Relaxed point defects in Cd4ZnSe5 (I-4m2)

Each is one defect in a periodic cell, named by the atoms that it adds and removes. Nearby atoms may have rearranged, and its site needn't be the most stable one. Unless it was free, the lattice is the bulk crystal's, which may come from another functional.

One Se vacancy (Cd20Se24Zn5, charge +2), relaxed in r2SCAN+rVV10:
49
Lattice="8.4646 4.2323 0 4.2323 -8.4646 0 2.1161 2.1161 -15.1337" pbc="T T T"
Zn 6.362 2.101 -15.129
Se 6.34 -4.233 -13.889
Se 10.574 -4.242 -13.88
Se 10.599 0.001 -13.892
Se 6.386 -0.006 -13.844
Se 10.549 4.234 -13.846
Cd 8.446 -4.235 -12.368
Cd 4.234 0.005 -12.372
Cd 12.709 0.005 -12.354
Cd 8.523 0.018 -12.313
Cd 8.419 4.203 -12.309
Se 4.136 -2.118 -10.756
Se 8.55 -2.144 -10.755
Se 12.616 -2.096 -10.753
Se 4.329 2.129 -10.759
Se 8.465 2.11 -10.693
Cd 6.344 -1.68 -9.568
Cd 2.125 1.681 -9.563
Cd 10.583 -2.116 -9.093
Cd 6.38 2.061 -9.108
Cd 10.547 2.176 -9.108
Se 10.513 -4.257 -7.588
Se 6.375 -0.079 -7.555
Se 10.654 0.028 -7.591
Se 2.093 0.079 -7.55
Cd 4.236 -0.01 -6.048
Cd 8.52 0.026 -6.032
Cd 8.414 4.205 -6.027
Cd 3.791 -4.236 -5.581
Cd 8.909 -4.236 -5.576
Se 8.469 2.114 -4.451
Se 4.243 -6.436 -4.383
Se 4.263 -2.039 -4.385
Se 8.472 -2.027 -4.384
Se 4.211 2.025 -4.387
Cd 6.346 -6.348 -2.777
Cd 2.096 -2.071 -2.836
Cd 6.369 -2.128 -2.783
Cd 10.591 -2.108 -2.76
Cd 6.376 2.069 -2.833
Se 10.583 -4.265 -1.293
Se 6.356 -4.236 -1.263
Se 6.361 -0.008 -1.26
Se 10.592 0.042 -1.282
Se 2.119 -0.004 -1.249
Zn 4.235 -4.216 -0.002
Zn 8.482 -4.243 -0.006
Zn 8.479 0.012 -0.002
Zn 8.457 4.214 -0.004

One Se vacancy (Cd20Se24Zn5, charge -2), relaxed in r2SCAN+rVV10:
49
Lattice="8.4646 4.2323 0 4.2323 -8.4646 0 2.1161 2.1161 -15.1337" pbc="T T T"
Zn 6.365 2.139 -15.126
Zn 10.574 2.07 -15.109
Se 6.332 -0.004 -13.853
Se 10.563 4.242 -13.868
Se 6.353 -4.232 -13.817
Se 10.625 -4.198 -13.788
Se 10.558 -0.041 -13.755
Cd 8.478 -4.168 -12.182
Cd 8.395 -0.124 -12.154
Cd 12.711 -0.055 -12.163
Cd 4.207 0.037 -12.237
Cd 8.528 4.361 -12.143
Se 4.262 -2.095 -10.707
Se 4.193 2.142 -10.666
Se 8.468 2.116 -10.739
Se 8.251 -2.164 -10.472
Se 12.931 -2.062 -10.46
Cd 10.587 -2.109 -9.188
Cd 10.587 2.086 -9.133
Cd 6.363 2.151 -9.125
Cd 5.987 -2.461 -8.606
Cd 6.702 -5.956 -8.536
Se 10.566 -4.198 -7.552
Se 2.122 -0.02 -7.572
Se 6.357 0.028 -7.566
Se 10.618 -0.026 -7.552
Cd 4.696 -3.893 -6.622
Cd 8.073 -4.621 -6.543
Cd 8.481 -0.079 -6.001
Cd 4.235 -0.011 -5.959
Cd 8.469 4.297 -5.995
Se 4.278 -6.094 -4.673
Se 8.417 -2.38 -4.672
Se 4.249 -2.205 -4.47
Se 4.24 2.149 -4.422
Se 8.48 2.109 -4.444
Cd 10.58 -2.123 -3.144
Cd 6.279 -6.337 -2.968
Cd 6.413 -2.144 -2.97
Cd 2.154 -2.146 -2.882
Cd 6.355 2.12 -2.87
Se 10.584 -4.157 -1.357
Se 6.341 -4.24 -1.298
Se 10.546 -0.086 -1.343
Se 2.123 0.02 -1.317
Se 6.365 -0.042 -1.309
Zn 4.226 -8.437 -0.025
Zn 4.201 -4.256 -0.02
Zn 8.468 -4.222 -0.004

One Se vacancy (Cd20Se24Zn5, charge -1, atomic moments summing to 0.5 μB), relaxed in r2SCAN+rVV10:
49
Lattice="8.4646 4.2323 0 4.2323 -8.4646 0 2.1161 2.1161 -15.1337" pbc="T T T"
Zn 6.361 2.13 -15.129
Zn 10.574 2.087 -15.125
Se 6.354 -4.242 -13.818
Se 10.62 -4.207 -13.79
Se 6.316 -0.001 -13.826
Se 10.556 -0.025 -13.771
Se 10.587 4.234 -13.84
Cd 8.48 -4.197 -12.193
Cd 8.403 -0.095 -12.169
Cd 4.211 0.032 -12.177
Cd 12.701 -0.033 -12.183
Cd 8.522 4.331 -12.16
Se 8.462 2.116 -10.701
Se 4.294 -2.118 -10.64
Se 4.145 2.158 -10.596
Se 8.296 -2.168 -10.496
Se 12.89 -2.06 -10.485
Cd 10.592 -2.109 -9.153
Cd 6.344 2.078 -9.113
Cd 10.589 2.162 -9.118
Cd 6.158 -2.522 -8.695
Cd 6.526 -5.883 -8.62
Se 10.488 -4.243 -7.559
Se 6.379 -0.079 -7.563
Se 10.699 0.021 -7.56
Se 2.103 0.089 -7.57
Cd 8.023 -4.456 -6.461
Cd 4.748 -4.049 -6.538
Cd 8.536 -0.06 -6.014
Cd 4.237 -0.016 -5.977
Cd 8.42 4.284 -6.01
Se 4.273 -6.132 -4.657
Se 8.425 -2.333 -4.648
Se 4.281 -2.229 -4.533
Se 8.477 2.111 -4.466
Se 4.209 2.169 -4.49
Cd 10.586 -2.127 -3.093
Cd 6.292 -6.345 -2.951
Cd 6.398 -2.131 -2.951
Cd 2.168 -2.16 -2.925
Cd 6.331 2.134 -2.911
Se 10.585 -4.179 -1.352
Se 6.341 -4.237 -1.301
Se 10.558 -0.068 -1.348
Se 2.132 -0.005 -1.338
Se 6.354 -0.015 -1.325
Zn 4.239 -8.456 -0.026
Zn 4.206 -4.253 -0.008
Zn 8.467 -4.224 -0.002

One interstitial Se atom (Cd20Se26Zn5, charge -2), loosely relaxed in r2SCAN+rVV10:
51
Lattice="8.4646 4.2323 0 4.2323 -8.4646 0 2.1161 2.1161 -15.1337" pbc="T T T"
Zn 10.55 6.248 -15.129
Zn 6.369 2.12 -14.922
Se 10.576 -3.68 -14.131
Se 6.318 -0.576 -14.129
Se 6.379 -4.434 -13.801
Se 10.534 0.211 -13.801
Se 10.593 4.233 -13.766
Se 6.534 2.108 -12.542
Cd 8.67 -4.287 -12.361
Cd 12.689 0.004 -12.26
Cd 4.438 0.096 -12.336
Cd 8.303 0.088 -12.303
Cd 8.34 4.09 -12.302
Se 8.501 -2.11 -10.778
Se 12.612 -2.17 -10.748
Se 4.327 -2.073 -10.715
Se 4.006 2.138 -10.518
Se 8.864 2.103 -10.346
Cd 6.419 2.136 -9.346
Cd 6.442 -2.127 -9.185
Cd 6.142 -6.38 -9.052
Cd 10.542 -2.086 -9.147
Cd 10.919 2.126 -8.859
Se 10.586 -4.258 -7.614
Se 6.309 -4.199 -7.551
Se 6.409 0.038 -7.647
Se 10.688 -0.082 -7.432
Se 2.15 0.052 -7.395
Cd 8.47 -4.249 -6.073
Cd 8.475 0.043 -6.028
Cd 4.368 0.07 -6.024
Cd 8.41 4.168 -5.986
Cd 4.317 -4.247 -5.861
Se 8.374 -2.12 -4.519
Se 4.186 -2.039 -4.457
Se 4.332 -6.417 -4.412
Se 4.311 2.149 -4.437
Se 8.458 2.094 -4.369
Cd 10.552 -2.156 -3.067
Cd 6.284 -2.026 -2.883
Cd 6.468 -6.447 -2.828
Cd 2.141 -2.102 -2.797
Cd 6.342 2.148 -2.763
Se 6.285 -4.222 -1.497
Se 10.606 -4.122 -1.358
Se 10.472 -0.111 -1.446
Se 2.171 -0.033 -1.194
Se 6.304 0.021 -1.233
Zn 4.144 -4.665 -0.203
Zn 8.355 -3.809 -0.17
Zn 8.465 0.108 -0.002

One interstitial Se atom (Cd20Se26Zn5, charge -1, atomic moments summing to 0.7 μB), loosely relaxed in r2SCAN+rVV10:
51
Lattice="8.4646 4.2323 0 4.2323 -8.4646 0 2.1161 2.1161 -15.1337" pbc="T T T"
Zn 10.564 6.245 -15.13
Se 10.553 -3.651 -13.988
Se 6.316 -0.594 -13.959
Se 6.371 -4.453 -13.777
Se 10.555 0.228 -13.769
Se 10.579 4.229 -13.787
Se 6.514 2.112 -12.904
Cd 8.591 -4.242 -12.298
Cd 4.338 0.036 -12.29
Cd 8.351 0.06 -12.272
Cd 8.357 4.155 -12.304
Cd 12.696 0.005 -12.216
Se 12.665 -2.158 -10.706
Se 4.269 -2.093 -10.665
Se 8.491 -2.097 -10.708
Se 4.109 2.127 -10.576
Se 8.707 2.123 -10.465
Cd 6.401 -2.113 -9.151
Cd 6.389 2.13 -9.228
Cd 6.248 -6.365 -9.066
Cd 10.574 -2.107 -9.13
Cd 10.76 2.107 -8.926
Se 6.329 -4.206 -7.554
Se 10.593 -4.246 -7.576
Se 6.381 0.024 -7.598
Se 10.635 -0.067 -7.464
Se 2.137 0.034 -7.449
Cd 8.468 -4.227 -6.05
Cd 4.31 0.037 -6.008
Cd 8.457 0.026 -6.004
Cd 8.438 4.195 -5.979
Cd 4.285 -4.255 -5.928
Se 4.212 -2.083 -4.458
Se 8.416 -2.12 -4.478
Se 4.284 2.144 -4.454
Se 4.307 -6.385 -4.414
Se 8.472 2.104 -4.386
Cd 10.572 -2.115 -3.002
Cd 6.442 -6.392 -2.86
Cd 6.305 -2.094 -2.895
Cd 2.15 -2.145 -2.84
Cd 6.34 2.167 -2.834
Se 6.352 -4.229 -1.394
Se 10.555 -0.076 -1.359
Se 10.608 -4.145 -1.346
Se 2.133 -0.03 -1.279
Se 6.364 0.018 -1.323
Zn 4.24 -4.674 -0.137
Zn 8.464 -3.782 -0.116
Zn 4.259 -0.009 -0.087
Zn 8.478 0.101 -0.003

One interstitial Zn atom (Cd20Se25Zn6, charge +2), relaxed in r2SCAN+rVV10:
51
Lattice="8.4646 4.2323 0 4.2323 -8.4646 0 2.1161 2.1161 -15.1337" pbc="T T T"
Se 6.346 -4.25 -13.881
Se 10.532 -4.219 -13.92
Se 6.316 0.022 -13.874
Se 10.561 0.005 -13.862
Se 10.583 4.231 -13.914
Cd 8.439 4.234 -12.468
Cd 8.43 -0.027 -12.371
Cd 12.699 0.028 -12.377
Cd 8.457 -4.195 -12.332
Cd 4.199 -0.048 -12.333
Se 8.394 -2.079 -10.753
Se 4.199 2.112 -10.815
Se 4.236 -2.158 -10.747
Se 8.422 2.2 -10.652
Se 12.662 -2.199 -10.65
Cd 6.449 -6.217 -9.162
Cd 6.316 -2.109 -9.154
Cd 10.415 -1.987 -9.151
Cd 6.17 1.986 -9.152
Cd 10.666 1.979 -9.157
Zn 8.421 4.23 -9.168
Se 10.642 -4.237 -7.659
Se 1.994 0.004 -7.667
Se 6.372 -4.191 -7.563
Se 6.277 -0.037 -7.555
Se 10.55 -0.002 -7.503
Cd 4.248 -4.244 -5.997
Cd 4.207 -0.023 -5.955
Cd 8.395 0.01 -5.983
Cd 8.408 -4.21 -5.929
Cd 8.435 4.232 -5.839
Se 4.191 -2.132 -4.454
Se 4.222 2.11 -4.466
Se 4.234 -6.315 -4.412
Se 8.477 -2.098 -4.437
Se 8.438 2.086 -4.403
Cd 6.358 -6.334 -2.851
Cd 6.327 -2.108 -2.898
Cd 2.104 -2.13 -2.848
Cd 10.581 -2.1 -2.845
Cd 6.317 2.116 -2.842
Se 6.325 -4.208 -1.313
Se 10.56 -4.223 -1.305
Se 2.102 0.002 -1.324
Se 6.328 -0.014 -1.309
Se 10.578 0.001 -1.279
Zn 8.439 -4.213 -0.061
Zn 12.688 -4.23 -0.062
Zn 4.208 0.001 -0.059
Zn 8.446 -0.002 -0.053
Zn 4.231 -4.228 -0.016

Cd in place of one Se atom (Cd21Se24Zn5, charge +4), relaxed in r2SCAN+rVV10:
50
Lattice="8.4646 4.2323 0 4.2323 -8.4646 0 2.1161 2.1161 -15.1337" pbc="T T T"
Se 6.405 -4.238 -13.903
Se 10.592 -4.232 -13.875
Se 6.481 -0.013 -13.858
Se 10.597 0.02 -13.927
Se 10.594 4.227 -13.829
Cd 12.728 -0.001 -12.526
Cd 4.323 0.19 -12.518
Cd 8.48 -4.268 -12.374
Cd 8.45 4.03 -12.412
Cd 8.583 0.054 -12.315
Se 8.561 -2.138 -10.817
Se 4.114 -2.068 -10.735
Se 12.579 -2.13 -10.727
Se 4.359 2.123 -10.738
Se 8.45 2.105 -10.65
Cd 6.412 -1.57 -9.619
Cd 2.172 1.582 -9.603
Cd 4.143 -4.212 -9.262
Cd 6.37 2.062 -9.052
Cd 10.377 -2.259 -9.003
Cd 10.399 2.326 -8.981
Se 10.493 -4.316 -7.496
Se 6.417 -0.093 -7.544
Se 10.661 0.021 -7.518
Se 2.099 0.184 -7.468
Cd 4.28 -0.009 -6.029
Cd 8.399 4.234 -5.972
Cd 8.375 0.022 -5.83
Cd 8.847 -4.271 -5.502
Cd 3.814 -4.243 -5.408
Se 4.313 -2.009 -4.363
Se 8.54 2.154 -4.413
Se 4.269 -6.461 -4.313
Se 8.522 -2.055 -4.319
Se 4.245 1.98 -4.345
Cd 2.167 -2.055 -2.796
Cd 6.418 2.081 -2.828
Cd 6.392 -6.372 -2.739
Cd 6.399 -2.122 -2.739
Cd 10.631 -2.116 -2.69
Se 10.605 -4.283 -1.262
Se 6.391 -4.246 -1.257
Se 6.398 0.013 -1.252
Se 10.636 0.055 -1.261
Se 2.148 -0.011 -1.199
Zn 4.279 -4.22 -0.018
Zn 8.502 -4.241 -0.014
Zn 4.29 -0.012 -0.005
Zn 8.518 0.028 -0.038
Zn 8.47 4.208 -0.012

Cd in place of one Se atom (Cd21Se24Zn5, charge -2), relaxed in r2SCAN+rVV10:
50
Lattice="8.4646 4.2323 0 4.2323 -8.4646 0 2.1161 2.1161 -15.1337" pbc="T T T"
Se 6.395 -0.018 -13.926
Se 10.6 -0.02 -13.866
Se 10.448 4.271 -13.921
Se 6.303 -4.196 -13.82
Se 10.614 -4.225 -13.831
Cd 4.172 0.097 -12.51
Cd 8.465 -4.182 -12.28
Cd 8.477 0.079 -12.295
Cd 12.662 -0.07 -12.168
Cd 8.461 4.321 -12.145
Se 4.099 -1.974 -10.955
Se 4.409 2.098 -10.857
Se 8.607 -2.041 -10.747
Se 8.523 2.135 -10.661
Se 12.915 -2.098 -10.527
Cd 6.324 -1.99 -9.448
Cd 10.681 2.05 -9.066
Cd 6.4 2.222 -9.075
Cd 10.696 -2.151 -9.045
Cd 6.925 -6.041 -8.847
Cd 5.298 -3.926 -7.976
Se 2.068 0.007 -7.616
Se 6.397 0.003 -7.629
Se 10.269 -4.213 -7.462
Se 10.865 -0.041 -7.45
Cd 7.559 -4.679 -6.359
Cd 8.57 -0.155 -6.076
Cd 4.225 -0.064 -6.078
Cd 8.325 4.203 -6.141
Cd 4.868 -4.242 -5.33
Se 8.357 -2.364 -4.646
Se 8.444 2.041 -4.537
Se 4.235 2.059 -4.456
Se 12.602 -2.338 -4.281
Se 4.119 -1.961 -4.224
Cd 10.345 -2.152 -2.966
Cd 6.379 -6.465 -2.887
Cd 6.407 -2.076 -2.923
Cd 6.358 2.115 -2.935
Cd 1.947 -2.076 -2.8
Se 6.338 -4.265 -1.357
Se 10.518 -4.235 -1.326
Se 6.371 0.01 -1.304
Se 10.537 -0.041 -1.328
Se 2.071 0.001 -1.175
Zn 4.221 -4.261 -0.072
Zn 8.426 -4.26 -0.023
Zn 12.597 -4.163 -0.002
Zn 4.262 0.014 -0.004
Zn 8.46 -0.006 0

Cd in place of one Se atom (Cd21Se24Zn5, charge -4), relaxed in r2SCAN+rVV10:
50
Lattice="8.4646 4.2323 0 4.2323 -8.4646 0 2.1161 2.1161 -15.1337" pbc="T T T"
Zn 14.747 -2.094 -15.132
Se 10.513 -4.272 -13.884
Se 6.34 -0.027 -13.9
Se 10.616 0.011 -13.878
Se 10.561 4.229 -13.887
Se 6.296 -4.22 -13.837
Cd 4.21 -0.138 -12.277
Cd 8.461 0.025 -12.329
Cd 8.408 4.227 -12.315
Cd 8.417 -4.24 -12.224
Cd 12.66 -0.023 -12.151
Se 8.617 -2.054 -10.795
Se 4.318 2.037 -10.816
Se 12.866 -2.219 -10.723
Se 8.528 2.109 -10.732
Se 4.424 -2.139 -10.627
Cd 6.383 2.341 -9.167
Cd 10.736 -2.106 -9.129
Cd 10.679 1.979 -9.139
Cd 6.7 -6.217 -8.804
Cd 7.037 -2.121 -8.554
Cd 5.097 -4.082 -8.323
Se 2.084 -0.149 -7.577
Se 10.37 -4.138 -7.498
Se 10.674 -0.051 -7.453
Se 6.291 0.29 -7.542
Cd 7.526 -4.209 -6.724
Cd 8.354 4.207 -6.114
Cd 8.444 -0.084 -6.028
Cd 4.177 0.092 -5.973
Cd 4.915 -4.318 -5.588
Se 8.379 -2.282 -4.552
Se 4.169 2.335 -4.569
Se 8.412 2.085 -4.452
Se 12.593 -2.314 -4.268
Se 4.137 -1.992 -4.32
Cd 6.22 2.104 -2.986
Cd 6.397 -6.403 -2.941
Cd 2.005 -2.076 -2.85
Cd 6.362 -2.073 -2.929
Cd 10.37 -2.149 -2.903
Se 10.527 -4.275 -1.288
Se 6.342 -4.242 -1.334
Se 6.346 0.018 -1.3
Se 10.576 -0.011 -1.317
Se 2.074 0.021 -1.243
Zn 4.246 -4.259 -0.043
Zn 8.434 -4.253 -0.005
Zn 4.224 -0.032 -0.032
Zn 8.472 0.008 -0.034

Cd in place of one Se atom (Cd21Se24Zn5, charge +1, atomic moments summing to 0.5 μB), loosely relaxed in r2SCAN+rVV10:
50
Lattice="8.4646 4.2323 0 4.2323 -8.4646 0 2.1161 2.1161 -15.1337" pbc="T T T"
Cd 6.329 -4.204 -14.092
Se 10.519 -4.209 -13.863
Se 10.589 -0.013 -13.893
Se 6.326 0.162 -13.839
Se 10.555 4.061 -13.782
Cd 4.234 -0.005 -12.264
Cd 8.461 -0.01 -12.297
Cd 8.39 4.202 -12.269
Cd 8.477 -4.427 -12.22
Cd 12.514 0.055 -12.152
Se 8.419 -2.185 -10.817
Se 4.265 -2.089 -10.666
Se 12.703 -2.121 -10.746
Se 8.463 2.09 -10.712
Se 4.225 2.023 -10.609
Cd 10.532 -2.119 -9.212
Cd 6.307 -6.343 -9.098
Cd 6.407 -2.128 -9.113
Cd 6.389 2.085 -9.09
Cd 10.568 2.124 -9.125
Se 6.326 -4.231 -7.557
Se 10.542 -4.209 -7.62
Se 2.103 -0.003 -7.565
Se 10.535 -0.025 -7.614
Se 6.35 -0.027 -7.546
Cd 8.419 4.257 -6.056
Cd 4.176 -4.212 -6.041
Cd 8.456 -4.234 -6.015
Cd 4.221 0.028 -6.002
Cd 8.463 -0.028 -5.98
Se 4.206 -6.333 -4.477
Se 4.222 -2.107 -4.462
Se 8.401 2.147 -4.492
Se 8.462 -2.142 -4.413
Se 4.212 2.138 -4.418
Cd 2.068 -2.053 -2.984
Cd 6.295 -6.27 -2.91
Cd 6.324 -2.12 -2.888
Cd 10.598 -2.119 -2.885
Cd 6.337 2.159 -2.875
Se 10.499 0.067 -1.397
Se 2.099 0.041 -1.341
Se 6.318 0.019 -1.336
Se 6.282 -4.213 -1.25
Se 10.63 -4.197 -1.219
Zn 4.08 -3.927 -0.082
Zn 8.425 -0.045 -0.075
Zn 4.223 0.079 -0.056
Zn 8.54 3.839 -0.089
Zn 8.438 -4.24 -0.01

Cd in place of one Se atom (Cd21Se24Zn5, charge +3, atomic moments summing to 0.5 μB), relaxed in r2SCAN+rVV10:
50
Lattice="8.4646 4.2323 0 4.2323 -8.4646 0 2.1161 2.1161 -15.1337" pbc="T T T"
Se 6.36 -4.238 -13.885
Se 10.592 -4.226 -13.875
Se 10.571 0.008 -13.905
Se 6.402 -0.007 -13.848
Se 10.583 4.234 -13.824
Cd 8.468 -4.248 -12.373
Cd 12.689 0.001 -12.44
Cd 4.274 0.074 -12.383
Cd 8.517 0.042 -12.309
Cd 8.448 4.165 -12.345
Se 8.503 -2.136 -10.791
Se 4.134 -2.132 -10.723
Se 12.594 -2.075 -10.703
Se 4.312 2.136 -10.738
Se 8.424 2.128 -10.695
Cd 6.398 -6.654 -9.419
Cd 6.396 -1.842 -9.402
Cd 10.442 -2.21 -9.084
Cd 6.354 2.045 -9.098
Cd 10.458 2.275 -9.11
Cd 4.671 -4.224 -8.875
Se 10.518 -4.294 -7.554
Se 10.65 0.03 -7.616
Se 6.408 -0.078 -7.545
Se 2.11 0.099 -7.511
Cd 4.27 -0.002 -6.027
Cd 8.42 4.22 -6.001
Cd 8.464 0.023 -5.93
Cd 8.87 -4.256 -5.572
Cd 3.872 -4.238 -5.582
Se 4.26 -6.432 -4.371
Se 4.29 -2.039 -4.39
Se 8.505 -2.048 -4.359
Se 4.231 2.013 -4.364
Se 8.511 2.134 -4.432
Cd 6.365 -6.355 -2.765
Cd 2.141 -2.074 -2.82
Cd 6.385 -2.123 -2.775
Cd 6.402 2.075 -2.83
Cd 10.622 -2.104 -2.737
Se 10.599 -4.268 -1.283
Se 6.365 -4.237 -1.262
Se 6.376 0 -1.257
Se 10.605 0.045 -1.267
Se 2.132 -0.006 -1.235
Zn 4.248 -4.223 -0.006
Zn 8.491 -4.236 -0.021
Zn 4.262 -0.009 0
Zn 8.491 0.023 -0.01
Zn 8.467 4.213 -0.006

Cd in place of one Se atom (Cd21Se24Zn5, charge -1, atomic moments summing to 0.5 μB), relaxed in r2SCAN+rVV10:
50
Lattice="8.4646 4.2323 0 4.2323 -8.4646 0 2.1161 2.1161 -15.1337" pbc="T T T"
Zn 14.73 -2.072 -15.127
Zn 10.579 2.12 -15.132
Se 10.546 -4.243 -13.894
Se 6.407 -0.025 -13.907
Se 10.551 -0.018 -13.897
Se 10.488 4.255 -13.888
Se 6.314 -4.208 -13.833
Cd 4.211 0.032 -12.462
Cd 8.46 -4.212 -12.278
Cd 12.636 -0.064 -12.262
Cd 8.476 0.048 -12.257
Cd 8.401 4.148 -12.269
Se 4.078 -2.047 -10.903
Se 4.367 2.07 -10.824
Se 12.617 -2.204 -10.74
Se 8.55 -2.082 -10.728
Se 8.466 2.101 -10.607
Cd 6.275 -2.037 -9.429
Cd 6.455 -6.264 -9.33
Cd 10.59 -2.098 -8.994
Cd 10.638 2.066 -9.046
Cd 6.326 2.166 -9.02
Cd 5.612 -4.14 -7.9
Se 6.463 -0.066 -7.601
Se 2.051 0.07 -7.633
Se 10.186 -4.215 -7.445
Se 11.037 -0.003 -7.441
Cd 8.288 4.261 -6.157
Cd 4.245 -0.029 -6.131
Cd 8.709 -0.043 -6.113
Cd 7.757 -4.324 -5.973
Cd 4.988 -4.182 -5.25
Se 8.455 2.111 -4.567
Se 8.461 -2.124 -4.503
Se 4.25 2.045 -4.46
Se 4.172 -6.506 -4.328
Se 4.154 -1.917 -4.258
Cd 6.389 -6.495 -2.881
Cd 10.483 -2.124 -2.853
Cd 6.405 -2.011 -2.873
Cd 6.377 2.117 -2.947
Cd 1.967 -2.104 -2.842
Se 6.338 -4.257 -1.408
Se 10.535 -4.257 -1.314
Se 10.565 0.001 -1.288
Se 6.363 0.058 -1.278
Se 2.066 -0.038 -1.204
Zn 4.264 -4.253 -0.066
Zn 8.41 -4.252 -0.06
Zn 4.236 -0.015 -0.018

Zn in place of one Se atom (Cd20Se24Zn6, charge +2), loosely relaxed in r2SCAN+rVV10:
50
Lattice="8.4646 4.2323 0 4.2323 -8.4646 0 2.1161 2.1161 -15.1337" pbc="T T T"
Zn 6.357 -2.116 -15.095
Zn 6.363 2.112 -15.131
Zn 10.576 2.125 -15.132
Se 10.543 -0.006 -13.862
Se 6.359 -4.247 -13.835
Se 10.59 -4.22 -13.848
Se 6.349 0.007 -13.806
Se 10.583 4.233 -13.815
Cd 12.664 0.011 -12.357
Cd 8.492 -4.25 -12.284
Cd 4.23 0.034 -12.26
Cd 8.454 4.241 -12.288
Cd 8.467 0.011 -12.243
Se 8.368 -2.151 -10.686
Se 4.193 2.126 -10.656
Se 8.448 2.153 -10.69
Se 4.297 -2.157 -10.621
Se 12.739 -2.039 -10.598
Cd 10.484 -2.28 -9.219
Cd 6.331 1.876 -9.168
Cd 10.555 2.481 -9.211
Zn 4.354 -4.246 -8.997
Cd 6.505 -5.823 -8.923
Cd 6.505 -2.693 -8.895
Se 10.649 0.078 -7.758
Se 6.433 -0.299 -7.66
Se 10.569 -4.37 -7.633
Se 2.168 0.305 -7.601
Cd 4.317 -0.015 -6.103
Cd 8.5 4.244 -6.091
Cd 8.403 0.037 -5.983
Cd 3.933 -4.23 -5.771
Cd 8.878 -4.247 -5.694
Se 8.516 2.153 -4.487
Se 4.24 -6.391 -4.442
Se 4.275 -2.067 -4.449
Se 8.504 -2.06 -4.414
Se 4.232 2.031 -4.427
Cd 2.143 -2.1 -2.855
Cd 6.389 2.1 -2.878
Cd 6.348 -6.343 -2.827
Cd 6.368 -2.131 -2.823
Cd 10.62 -2.095 -2.789
Se 10.596 -4.253 -1.305
Se 6.346 -4.234 -1.28
Se 2.129 -0.001 -1.282
Se 6.359 0.003 -1.296
Se 10.593 0.033 -1.268
Zn 8.482 -4.236 -0.018
Zn 0.009 -0.008 -0.004

Zn in place of one Se atom (Cd20Se24Zn6, charge +4), relaxed in r2SCAN+rVV10:
50
Lattice="8.4646 4.2323 0 4.2323 -8.4646 0 2.1161 2.1161 -15.1337" pbc="T T T"
Se 6.446 -4.236 -13.916
Se 10.584 -4.229 -13.887
Se 10.583 0.011 -13.91
Se 6.467 -0.011 -13.822
Se 10.577 4.239 -13.818
Cd 12.758 -0.015 -12.578
Cd 4.293 0.165 -12.49
Cd 8.427 4.076 -12.4
Cd 8.499 -4.274 -12.346
Cd 8.575 0.057 -12.277
Se 8.546 -2.143 -10.783
Se 4.092 -2.156 -10.699
Se 12.56 -2.047 -10.667
Se 4.33 2.105 -10.717
Se 8.451 2.142 -10.643
Cd 6.372 -1.692 -9.567
Zn 12.209 0.027 -9.533
Cd 2.139 1.711 -9.523
Cd 6.362 2.028 -9.06
Cd 10.355 -2.314 -8.953
Cd 10.391 2.408 -8.965
Se 6.425 -0.125 -7.557
Se 10.75 0.038 -7.613
Se 10.517 -4.367 -7.465
Se 2.126 0.236 -7.441
Cd 4.317 -0.002 -6.006
Cd 8.429 0.019 -5.905
Cd 8.431 4.228 -5.944
Cd 8.869 -4.273 -5.47
Cd 3.898 -4.247 -5.506
Se 4.326 -2.029 -4.378
Se 8.557 2.119 -4.427
Se 4.281 -6.442 -4.32
Se 8.552 -2.028 -4.338
Se 4.265 1.977 -4.318
Cd 2.182 -2.082 -2.808
Cd 6.42 -2.112 -2.766
Cd 6.448 2.07 -2.814
Cd 6.396 -6.373 -2.732
Cd 10.65 -2.092 -2.688
Se 10.616 -4.272 -1.273
Se 6.398 -4.231 -1.27
Se 2.154 -0.029 -1.215
Se 6.402 -0.001 -1.242
Se 10.638 0.059 -1.229
Zn 4.299 -4.201 -0.012
Zn 8.507 -4.236 -0.029
Zn 0.018 -0.026 -0.022
Zn 4.286 -0.02 -0.002
Zn 8.513 0.026 -0.011

Zn in place of one Se atom (Cd20Se24Zn6, charge -2), relaxed in r2SCAN+rVV10:
50
Lattice="8.4646 4.2323 0 4.2323 -8.4646 0 2.1161 2.1161 -15.1337" pbc="T T T"
Zn 14.723 -2.045 -15.13
Se 6.394 -0.011 -13.917
Se 10.592 -0.013 -13.874
Se 10.463 4.275 -13.909
Se 6.313 -4.19 -13.813
Se 10.635 -4.223 -13.828
Cd 4.187 0.101 -12.476
Cd 8.487 -4.158 -12.272
Cd 8.48 0.099 -12.282
Cd 12.653 -0.062 -12.182
Cd 8.483 4.329 -12.125
Se 4.066 -1.987 -10.938
Se 4.391 2.117 -10.843
Se 8.609 -2.019 -10.738
Se 8.519 2.147 -10.639
Se 12.905 -2.073 -10.515
Cd 6.287 -2.143 -9.481
Cd 6.383 2.199 -9.062
Cd 10.692 -2.127 -9.014
Cd 10.677 2.083 -9.022
Cd 6.843 -5.92 -8.905
Zn 5.692 -3.837 -7.791
Se 6.359 -0.052 -7.678
Se 2.074 0.083 -7.633
Se 10.296 -4.221 -7.452
Se 10.822 -0.015 -7.421
Cd 7.635 -4.775 -6.291
Cd 8.512 -0.17 -6.12
Cd 4.223 -0.108 -6.099
Cd 8.354 4.183 -6.137
Cd 4.642 -4.274 -5.569
Se 8.341 -2.383 -4.661
Se 8.443 2.021 -4.539
Se 4.227 1.981 -4.409
Se 12.602 -2.313 -4.31
Se 4.12 -2.02 -4.26
Cd 10.339 -2.147 -2.988
Cd 6.342 -6.441 -2.871
Cd 6.39 -2.088 -2.941
Cd 6.377 2.131 -2.921
Cd 1.966 -2.072 -2.818
Se 6.337 -4.253 -1.347
Se 10.523 -4.219 -1.325
Se 6.37 0.003 -1.316
Se 10.534 -0.041 -1.337
Se 2.072 0 -1.185
Zn 4.212 -4.256 -0.07
Zn 8.429 -4.26 -0.019
Zn 4.263 0.019 -0.008
Zn 8.456 0.001 -0.005
